Relaxed structures from a DFT study of the Sc adatom on Al/Sc-terminated L12 Al3Sc(100)

They can include metastable forms and reference structures, such as a clean host or a free molecule. Learned potentials proposed many of the starting structures, and made any amorphous part.

A slab (Al56Sc25), relaxed in r2SCAN with the first 32 atoms held:
81
Lattice="8.1733 -8.1733 0 8.1733 8.1733 0 0 0 23" pbc="T T F"
Al 6.13 -6.13 6.5
Sc 4.087 -4.087 6.5
Sc 8.173 -4.087 6.5
Al 2.043 -2.043 6.5
Al 6.13 -2.043 6.5
Al 10.217 -2.043 6.5
Sc 0 0 6.5
Sc 4.087 0 6.5
Sc 8.173 0 6.5
Sc 12.26 0 6.5
Al 2.043 2.043 6.5
Al 6.13 2.043 6.5
Al 10.217 2.043 6.5
Sc 4.087 4.087 6.5
Sc 8.173 4.087 6.5
Al 6.13 6.13 6.5
Al 8.173 -6.13 8.543
Al 6.13 -4.087 8.543
Al 10.217 -4.087 8.543
Al 4.087 -2.043 8.543
Al 8.173 -2.043 8.543
Al 12.26 -2.043 8.543
Al 2.043 0 8.543
Al 6.13 0 8.543
Al 10.217 0 8.543
Al 14.303 0 8.543
Al 4.087 2.043 8.543
Al 8.173 2.043 8.543
Al 12.26 2.043 8.543
Al 6.13 4.087 8.543
Al 10.217 4.087 8.543
Al 8.173 6.13 8.543
Al 6.135 -6.13 10.624
Sc 8.177 -4.09 10.616
Sc 12.26 -4.084 10.625
Al 6.13 -2.047 10.619
Al 10.217 -2.04 10.619
Al 14.303 -2.04 10.619
Sc 0.003 0.004 10.616
Sc 4.087 -0.002 10.625
Sc 8.17 0.004 10.616
Sc 12.26 0.01 10.61
Al 2.044 2.043 10.611
Al 6.129 2.043 10.611
Al 10.212 2.043 10.624
Sc 8.17 4.083 10.616
Sc 12.26 4.076 10.61
Al 10.217 6.127 10.619
Al 8.186 -6.13 12.705
Al 6.139 -4.102 12.696
Al 10.214 -4.075 12.689
Al 4.087 -2.077 12.678
Al 8.173 -2.043 12.695
Al 12.26 -2.009 12.678
Al 2.041 -0.012 12.689
Al 6.133 -0.012 12.689
Al 10.207 0.015 12.696
Al 14.313 0.015 12.696
Al 4.087 2.043 12.694
Al 8.161 2.043 12.705
Al 12.26 2.043 12.698
Al 6.133 4.099 12.689
Al 10.207 4.072 12.696
Al 8.173 6.13 12.695
Al 6.145 -6.13 14.646
Al 6.151 -2.084 14.626
Al 10.195 -2.003 14.626
Al 14.325 -2.003 14.626
Al 10.201 2.043 14.646
Al 10.195 6.089 14.626
Sc 12.26 -4.003 14.708
Sc 4.087 -0.083 14.709
Al 2.095 2.043 14.719
Al 6.078 2.043 14.718
Sc 8.208 -4.098 14.775
Sc 0.035 0.012 14.774
Sc 8.138 0.011 14.775
Sc 12.26 0.009 14.762
Sc 8.138 4.075 14.775
Sc 12.26 4.078 14.762
Sc 4.088 2.044 16.816

A slab (Al56Sc25), relaxed in r2SCAN with the first 32 atoms held:
81
Lattice="8.1733 -8.1733 0 8.1733 8.1733 0 0 0 23" pbc="T T F"
Al 6.13 -6.13 6.5
Sc 4.087 -4.087 6.5
Sc 8.173 -4.087 6.5
Al 2.043 -2.043 6.5
Al 6.13 -2.043 6.5
Al 10.217 -2.043 6.5
Sc 0 0 6.5
Sc 4.087 0 6.5
Sc 8.173 0 6.5
Sc 12.26 0 6.5
Al 2.043 2.043 6.5
Al 6.13 2.043 6.5
Al 10.217 2.043 6.5
Sc 4.087 4.087 6.5
Sc 8.173 4.087 6.5
Al 6.13 6.13 6.5
Al 8.173 -6.13 8.543
Al 6.13 -4.087 8.543
Al 10.217 -4.087 8.543
Al 4.087 -2.043 8.543
Al 8.173 -2.043 8.543
Al 12.26 -2.043 8.543
Al 2.043 0 8.543
Al 6.13 0 8.543
Al 10.217 0 8.543
Al 14.303 0 8.543
Al 4.087 2.043 8.543
Al 8.173 2.043 8.543
Al 12.26 2.043 8.543
Al 6.13 4.087 8.543
Al 10.217 4.087 8.543
Al 8.173 6.13 8.543
Al 6.136 -6.131 10.626
Sc 4.088 -4.086 10.608
Sc 8.182 -4.096 10.616
Al 10.217 -2.053 10.625
Al 2.043 -2.037 10.633
Al 6.136 -2.043 10.611
Al 14.298 -2.043 10.611
Sc 0.005 0.005 10.624
Sc 4.082 0.005 10.624
Sc 8.181 0.003 10.61
Sc 12.252 0.003 10.61
Al 2.043 2.042 10.629
Al 6.125 2.042 10.626
Al 10.217 2.045 10.619
Sc 4.078 4.078 10.616
Sc 8.172 4.087 10.608
Al 6.134 -4.102 12.677
Al 4.103 -2.047 12.67
Al 8.197 -2.041 12.676
Al 12.236 -2.041 12.676
Al 6.152 0.017 12.674
Al 10.217 0.016 12.689
Al 14.281 0.017 12.674
Al 8.184 2.055 12.688
Al 12.249 2.055 12.688
Al 6.126 4.071 12.677
Al 10.217 4.076 12.682
Al 8.157 6.126 12.67
Al 8.216 -6.132 12.78
Al 10.217 -4.149 12.773
Al 2.044 0.058 12.773
Al 4.045 2.041 12.78
Al 6.123 -6.108 14.645
Al 6.174 -2.054 14.575
Al 14.26 -2.054 14.575
Al 6.137 2.065 14.645
Al 10.217 2.063 14.63
Al 10.217 6.118 14.565
Al 10.217 -2.066 14.655
Sc 4.096 -4.057 14.764
Sc 8.101 -4.006 14.768
Sc 12.332 -4.006 14.768
Sc 4.233 -0.093 14.795
Sc 16.201 -0.092 14.795
Sc 8.182 0.006 14.752
Sc 12.252 0.006 14.752
Sc 8.164 4.116 14.764
Sc 2.044 1.968 15.127
Al 2.044 -0.467 16.61

A slab (Al56Sc25), relaxed in r2SCAN with the first 32 atoms held:
81
Lattice="8.1733 -8.1733 0 8.1733 8.1733 0 0 0 23" pbc="T T F"
Al 6.13 -6.13 6.5
Sc 4.087 -4.087 6.5
Sc 8.173 -4.087 6.5
Al 2.043 -2.043 6.5
Al 6.13 -2.043 6.5
Al 10.217 -2.043 6.5
Sc 0 0 6.5
Sc 4.087 0 6.5
Sc 8.173 0 6.5
Sc 12.26 0 6.5
Al 2.043 2.043 6.5
Al 6.13 2.043 6.5
Al 10.217 2.043 6.5
Sc 4.087 4.087 6.5
Sc 8.173 4.087 6.5
Al 6.13 6.13 6.5
Al 8.173 -6.13 8.543
Al 6.13 -4.087 8.543
Al 10.217 -4.087 8.543
Al 4.087 -2.043 8.543
Al 8.173 -2.043 8.543
Al 12.26 -2.043 8.543
Al 2.043 0 8.543
Al 6.13 0 8.543
Al 10.217 0 8.543
Al 14.303 0 8.543
Al 4.087 2.043 8.543
Al 8.173 2.043 8.543
Al 12.26 2.043 8.543
Al 6.13 4.087 8.543
Al 10.217 4.087 8.543
Al 8.173 6.13 8.543
Sc 4.086 -4.087 10.622
Sc 8.165 -4.078 10.607
Al 6.13 -2.043 10.63
Al 10.217 -2.038 10.614
Sc 4.095 -0.009 10.607
Sc 8.174 0 10.622
Sc 12.26 0 10.622
Al 2.043 2.043 10.612
Al 6.135 2.043 10.614
Al 10.217 2.043 10.632
Al 14.298 2.043 10.614
Sc 4.095 4.095 10.607
Sc 8.174 4.086 10.622
Al 6.13 6.13 10.63
Al 10.217 6.125 10.614
Sc 8.165 8.165 10.607
Al 8.115 -6.13 12.642
Al 10.217 -4.028 12.642
Al 2.043 -0.059 12.642
Al 4.146 2.043 12.642
Al 6.135 -4.08 12.721
Al 4.093 -2.039 12.721
Al 8.167 -2.048 12.721
Al 12.267 -2.048 12.721
Al 6.125 -0.007 12.721
Al 10.217 -0.003 12.705
Al 14.308 -0.007 12.721
Al 8.17 2.043 12.705
Al 12.264 2.043 12.705
Al 6.125 4.093 12.721
Al 10.217 4.09 12.705
Al 8.166 6.135 12.721
Al 2.043 2.043 14.352
Al 10.217 2.043 14.642
Al 6.129 -6.13 14.671
Al 2.043 -2.044 14.671
Al 6.13 -2.043 14.676
Al 10.217 -2.043 14.671
Al 6.131 2.043 14.671
Al 6.13 6.13 14.676
Sc 8.241 -4.154 14.791
Sc 8.178 0.005 14.776
Sc 12.255 0.005 14.776
Sc 0.068 0.068 14.791
Sc 4.019 0.068 14.791
Sc 4.019 4.019 14.791
Sc 8.178 4.082 14.776
Sc 12.255 4.082 14.776
Sc 2.048 2.045 16.936
